Relaxed surfaces of ScMo2N3 (R32)

Miller indices refer to the conventional cell with roughly a = 5.1 Å, c = 8.5 Å. A slab's termination, or an adsorbate's site, needn't be the most stable one. Unless it was free, the lattice is the bulk crystal's, which may come from another functional.

A (11-20) slab (10 Mo, 15 N and 5 Sc atoms), relaxed in r2SCAN with the first 12 atoms held:
30
Lattice="4.0476 0 0 1.8598 6.0691 0 0 0 25.8114" pbc="T T F"
N 1.001 0.995 10.786
N 2.954 3.035 10.826
N 4.906 5.074 10.786
Sc 0 0 12.474
Mo 1.965 2.019 12.474
Mo 3.943 4.051 12.474
N 2.024 0 13.338
N 3.976 2.039 13.298
N 1.931 4.03 13.298
Mo 3.013 1.016 14.986
Sc 0.93 3.035 14.986
Mo 2.895 5.053 14.986
Sc 0 0 7.272
Mo 1.975 2.036 7.594
Mo 3.933 4.033 7.594
N 2.024 0 8.257
N 3.972 1.997 8.251
N 1.935 4.072 8.251
Mo 3.022 1.01 9.954
Sc 0.93 3.035 9.972
Mo 2.885 5.059 9.954
N 1.012 0.993 15.813
N 2.954 3.035 15.813
N 4.895 5.076 15.813
Mo 1.995 1.999 17.5
Mo 3.913 4.07 17.5
Sc 0 0 17.702
N 4.007 2.145 18.101
N 1.9 3.924 18.101
N 2.024 0 18.199

A (01-12) slab (10 Mo, 15 N and 5 Sc atoms), relaxed in r2SCAN with the first 10 atoms held:
30
Lattice="4.0476 0 0 0 5.0237 0 0 0 29.0774" pbc="T T F"
Mo 1.153 2.512 12.503
N 3.189 3.336 12.524
Sc 2.188 0 13.519
N 0.164 0.864 13.519
Mo 3.223 2.512 14.535
N 1.187 3.336 14.515
Mo 0.223 0 15.538
N 2.259 0.824 15.558
Sc 1.258 2.512 16.554
N 3.282 3.376 16.554
Sc 3.84 0.081 7.45
N 1.838 0.885 7.539
Mo 1.148 2.499 8.503
N 3.029 3.392 8.474
N 0.028 0.814 9.462
Mo 2.029 5.012 9.471
Sc 3.129 2.522 10.479
N 1.099 3.365 10.502
Mo 0.097 0 11.504
N 2.105 0.82 11.486
N 0.265 0.819 17.535
Mo 2.29 5.021 17.561
Mo 3.336 2.523 18.591
N 1.324 3.325 18.591
N 2.384 0.851 19.567
Sc 0.347 5.023 19.576
N 3.329 3.362 20.549
Mo 1.336 2.491 20.599
Mo 2.408 0.021 21.479
N 0.607 0.877 21.561

A (11-23) slab (12 Mo, 18 N and 6 Sc atoms), relaxed in r2SCAN with the first 12 atoms held:
36
Lattice="4.0476 0 0 -0.9299 8.1236 0 0 0 24.6098" pbc="T T F"
N 1.187 1.073 11.203
N 2.259 3.793 11.233
N 3.282 6.532 11.203
Mo 3.223 0.317 11.53
Mo 0.223 3.021 11.522
Sc 1.258 5.731 11.526
N 3.282 1.872 13.08
N 0.257 4.537 13.08
N 1.329 7.257 13.11
Sc 1.258 1.071 13.403
Mo 2.293 3.78 13.407
Mo -0.707 6.485 13.398
N 2.04 2.36 7.534
N 0.052 7.865 7.547
N 3.06 4.922 7.573
Sc 2.123 6.951 7.639
Mo 1.193 4.131 7.844
Mo 0.218 1.554 7.862
N 3.184 0.31 9.344
N 1.176 5.778 9.288
N 0.188 3.062 9.377
Mo 3.193 4.996 9.615
Mo 0.182 7.688 9.618
Sc 2.212 2.263 9.679
N 1.322 2.588 14.982
N 2.37 5.339 14.954
N -0.646 7.994 15.014
Mo 3.332 1.809 15.274
Sc 0.325 4.55 15.262
Mo 1.378 7.256 15.305
N 2.393 0.69 16.789
N 3.391 3.33 16.82
N 0.51 6.035 16.864
Mo 1.35 2.599 17.031
Mo 2.372 5.239 17.05
Sc -0.543 8.01 17.215

A (21-31) slab (14 Mo, 21 N and 7 Sc atoms), relaxed in r2SCAN with the first 16 atoms held:
42
Lattice="4.0476 0 0 -1.2578 9.4439 0 0 0 25.9222" pbc="T T F"
N 1.001 0.072 10.93
Mo 2.895 4.203 11.215
N 2.954 2.027 11.511
Mo 0.825 6.162 11.756
N 0.859 4.004 12.015
Sc 2.79 8.108 12.293
N 2.861 5.923 12.545
Mo 1.965 0.61 12.83
N 0.766 7.878 13.126
Mo -0.105 2.568 13.37
N 3.976 0.41 13.629
Sc 1.86 4.514 13.907
N 1.931 2.329 14.159
Mo -0.223 6.46 14.444
N -0.164 4.285 14.74
Mo 1.755 8.419 14.984
Sc 2.72 9.244 7.393
N 3.005 7.349 7.858
Mo 1.939 1.937 8.138
N 0.731 9.374 8.282
Mo -0.118 3.8 8.72
N -0.08 1.681 8.781
Sc 1.92 5.925 8.874
N 1.931 3.699 9.324
Mo -0.22 7.829 9.559
N -0.147 5.628 9.836
Mo 3.023 0.324 10.151
N 1.793 7.589 10.373
Sc 0.931 2.246 10.707
N 1.783 6.264 15.246
Sc 0.926 0.933 15.503
N -0.252 8.179 15.757
Mo 2.852 2.914 16.079
N 2.938 0.696 16.35
Mo 0.801 4.856 16.631
N 0.817 2.678 16.854
N 2.787 4.547 17.208
Sc 2.789 6.709 17.306
Mo 0.764 8.688 17.598
N 0.764 6.551 17.788
Mo -0.03 1.143 18.038
N 2.765 8.706 18.279
